Relaxed structures: I4/mcm W5Si3(100) on Fm-3m SrSe(100)

2 cells of W5Si3(100) on 5 of SrSe(100), with [001] along [01-3]; the film is strained by +3.0% and +0.3% in the plane and −1.0% along its normal. The learned potential PET-MAD placed the film on the substrate, for up to three pairs of terminations. DFT then relaxed up to 6 Å on each side of the interface, with the rest of the substrate held and the rest of the film rigid, and the same atoms of each slab alone.

The interface (30 Se, 36 Si, 30 Sr and 60 W atoms), relaxed in r2SCAN+rVV10:
156
Lattice="4.4203 8.8405 0 -8.8405 4.4203 0 0 0 46.08" pbc="T T F"
Se 0.001 0.004 6.975
Se -4.42 4.425 6.975
Se 0.001 4.425 6.975
Se -4.42 8.845 6.975
Se 0.001 8.845 6.975
Sr -2.209 2.214 7.056
Sr -6.629 6.634 7.056
Sr -2.209 6.634 7.056
Sr 2.212 6.634 7.056
Sr -2.209 11.054 7.056
Se -2.21 2.214 10.119
Sr -8.835 4.425 10.094
Sr -4.415 4.425 10.094
Sr 0.005 4.425 10.094
Se -6.63 6.634 10.119
Se -2.21 6.634 10.119
Se 2.211 6.634 10.119
Sr -4.415 8.845 10.094
Sr 0.005 8.845 10.094
Se -2.21 11.054 10.119
Se 0 0 13.23
Sr -2.21 2.21 13.23
Se -4.42 4.42 13.23
Se 0 4.42 13.23
Sr -6.63 6.63 13.23
Sr -2.21 6.63 13.23
Sr 2.21 6.63 13.23
Se -4.42 8.841 13.23
Se 0 8.841 13.23
Sr -2.21 11.051 13.23
Sr 0 0 16.355
Se -2.21 2.21 16.355
Sr -4.42 4.42 16.355
Sr 0 4.42 16.355
Se -6.63 6.63 16.355
Se -2.21 6.63 16.355
Se 2.21 6.63 16.355
Sr -4.42 8.841 16.355
Sr 0 8.841 16.355
Se -2.21 11.051 16.355
Sr -2.156 2.2 19.441
Se -4.421 4.405 19.404
Sr -2.213 6.616 19.45
Se -0.003 8.827 19.402
Sr -2.268 11.032 19.444
Se -0.011 4.455 19.542
Sr -6.7 6.616 19.502
Sr 2.28 6.616 19.502
Se -4.411 8.777 19.545
Se -4.422 13.247 19.481
Sr -4.698 4.372 22.371
Sr 0.271 8.825 22.368
Se -2.248 2.341 22.551
Se -6.764 6.565 22.604
Se 2.34 6.639 22.605
Se -2.175 10.851 22.558
Sr 0.09 4.434 22.746
Se -2.215 6.592 22.762
Sr -4.514 8.767 22.76
Sr -4.425 13.235 23.561
W -3.116 2.896 24.924
W -1.298 10.273 24.927
W -3.331 5.761 25.067
W -1.082 7.401 25.066
Si -5.306 4.038 25.7
Si 0.892 9.123 25.697
Si -1.172 4.668 25.756
Si -3.242 8.492 25.754
W -1.51 2.057 26.715
W 0.723 6.498 26.73
W -5.143 6.657 26.73
W -2.91 11.101 26.717
Si -7.735 6.584 27.131
Si -6.63 8.788 27.119
Si -5.527 10.992 27.131
Si -4.421 13.208 27.115
W -3.285 4.352 27.443
W -2.212 6.579 27.418
W -1.134 8.803 27.439
W 0 10.999 27.424
W -6.329 4.486 28.031
W 1.909 8.671 28.032
W -0.292 4.238 28.068
W -4.129 8.917 28.067
Si -2.357 2.493 28.998
Si -4.26 6.207 28.989
Si -0.16 6.948 28.989
Si -2.062 10.66 28.997
W -0.056 1.361 29.452
W 2.121 5.778 29.453
W -6.542 7.375 29.453
W -4.364 11.794 29.453
W -4.568 3.608 29.97
W -2.056 5.122 29.983
W -2.364 8.032 29.982
W 0.149 9.546 29.97
Si 0.186 3.998 30.514
Si -6.81 4.727 30.5
Si 2.39 8.426 30.5
Si -4.606 9.155 30.513
W -1.895 2.28 31.397
W -4.735 6.458 31.393
W 0.315 6.7 31.397
W -2.525 10.878 31.393
Si -3.317 4.367 32.1
W -7.738 6.575 32.1
Si -2.211 6.577 32.099
W -6.63 8.784 32.101
Si -1.107 8.787 32.1
W -5.528 10.995 32.1
Si -0.001 10.997 32.099
W -4.42 13.204 32.101
W -5.841 4.247 32.804
W -0.792 4.489 32.802
W -3.631 8.667 32.804
W 1.418 8.91 32.802
Si -0.927 1.793 33.697
Si 1.283 6.214 33.697
Si -5.706 6.938 33.699
Si -3.496 11.358 33.699
W -3.17 2.915 34.209
W -3.459 5.823 34.211
W -0.96 7.335 34.209
W -1.249 10.243 34.211
W 1.039 3.573 34.778
W -7.673 5.163 34.779
W 3.249 7.993 34.778
W -5.463 9.583 34.779
Si -5.374 4.013 35.193
Si -1.258 4.718 35.191
Si -3.164 8.433 35.193
Si 0.952 9.138 35.191
W -1.402 2.033 36.158
W 0.809 6.453 36.158
W -5.226 6.704 36.16
W -3.016 11.124 36.16
W -3.316 4.365 36.766
W -2.208 6.575 36.765
W -1.106 8.786 36.766
W 0.002 10.995 36.765
Si -7.736 6.577 37.104
Si -6.632 8.784 37.103
Si -5.526 10.997 37.104
Si -4.422 13.205 37.103
W -0.379 4.284 37.483
W -6.249 4.451 37.485
W 1.831 8.704 37.483
W -4.039 8.871 37.485
Si -2.251 2.45 38.507
Si -4.379 6.281 38.51
Si -0.04 6.871 38.507
Si -2.168 10.701 38.51
W -4.432 3.558 39.123
W -2.185 5.197 39.124
W -2.222 7.978 39.123
W 0.025 9.617 39.124

The strained slab of I4/mcm W5Si3(100) alone (36 Si and 60 W atoms), relaxed in r2SCAN+rVV10:
96
Lattice="4.4203 8.8405 0 -8.8405 4.4203 0 0 0 28" pbc="T T F"
W -3.236 2.933 7.023
W -3.411 5.783 7.018
W -1.026 7.353 7.023
W -1.201 10.203 7.019
Si -5.466 4.048 7.506
Si -1.18 4.667 7.501
Si -3.256 8.468 7.506
Si 1.03 9.087 7.501
W -1.463 2.046 8.647
W 0.747 6.467 8.647
W -5.172 6.663 8.646
W -2.962 11.083 8.646
Si -7.738 6.565 9.009
Si -6.633 8.775 9.01
Si -5.528 10.985 9.009
Si -4.423 13.195 9.01
W -3.315 4.354 9.298
W -2.211 6.564 9.297
W -1.105 8.774 9.298
W -0.001 10.984 9.298
W -0.326 4.24 9.945
W -6.312 4.471 9.947
W 1.885 8.661 9.945
W -4.102 8.891 9.947
Si -2.371 2.501 10.894
Si -4.263 6.209 10.893
Si -0.161 6.921 10.894
Si -2.053 10.629 10.893
W -0.065 1.347 11.355
W 2.146 5.768 11.355
W -6.571 7.363 11.354
W -4.361 11.783 11.354
W -4.568 3.599 11.879
W -2.067 5.112 11.879
W -2.358 8.019 11.879
W 0.143 9.532 11.879
Si 0.176 3.99 12.406
Si -6.812 4.72 12.406
Si 2.386 8.411 12.406
Si -4.602 9.14 12.406
W -1.898 2.268 13.298
W -4.738 6.446 13.295
W 0.312 6.688 13.298
W -2.528 10.866 13.295
Si -3.32 4.355 14.001
W -7.741 6.563 14.001
Si -2.214 6.565 14.001
W -6.633 8.772 14.002
Si -1.11 8.775 14.001
W -5.531 10.983 14.001
Si -0.004 10.985 14.001
W -4.423 13.192 14.002
W -5.844 4.235 14.706
W -0.795 4.478 14.704
W -3.633 8.655 14.706
W 1.415 8.898 14.704
Si -0.93 1.781 15.598
Si 1.28 6.202 15.598
Si -5.709 6.926 15.6
Si -3.499 11.346 15.6
W -3.172 2.903 16.11
W -3.462 5.811 16.112
W -0.962 7.323 16.11
W -1.252 10.231 16.112
W 1.036 3.561 16.679
W -7.676 5.151 16.681
W 3.246 7.981 16.679
W -5.466 9.571 16.681
Si -5.377 4.001 17.095
Si -1.261 4.706 17.092
Si -3.167 8.421 17.095
Si 0.949 9.126 17.092
W -1.404 2.021 18.059
W 0.806 6.441 18.059
W -5.229 6.692 18.061
W -3.019 11.113 18.061
W -3.319 4.353 18.668
W -2.211 6.563 18.666
W -1.109 8.774 18.668
W -0.001 10.983 18.666
Si -7.739 6.565 19.005
Si -6.635 8.773 19.004
Si -5.529 10.985 19.005
Si -4.424 13.193 19.004
W -0.382 4.272 19.384
W -6.252 4.439 19.387
W 1.828 8.692 19.384
W -4.042 8.86 19.387
Si -2.253 2.438 20.409
Si -4.381 6.269 20.411
Si -0.043 6.859 20.409
Si -2.171 10.69 20.411
W -4.435 3.546 21.024
W -2.188 5.185 21.025
W -2.225 7.966 21.024
W 0.022 9.605 21.025
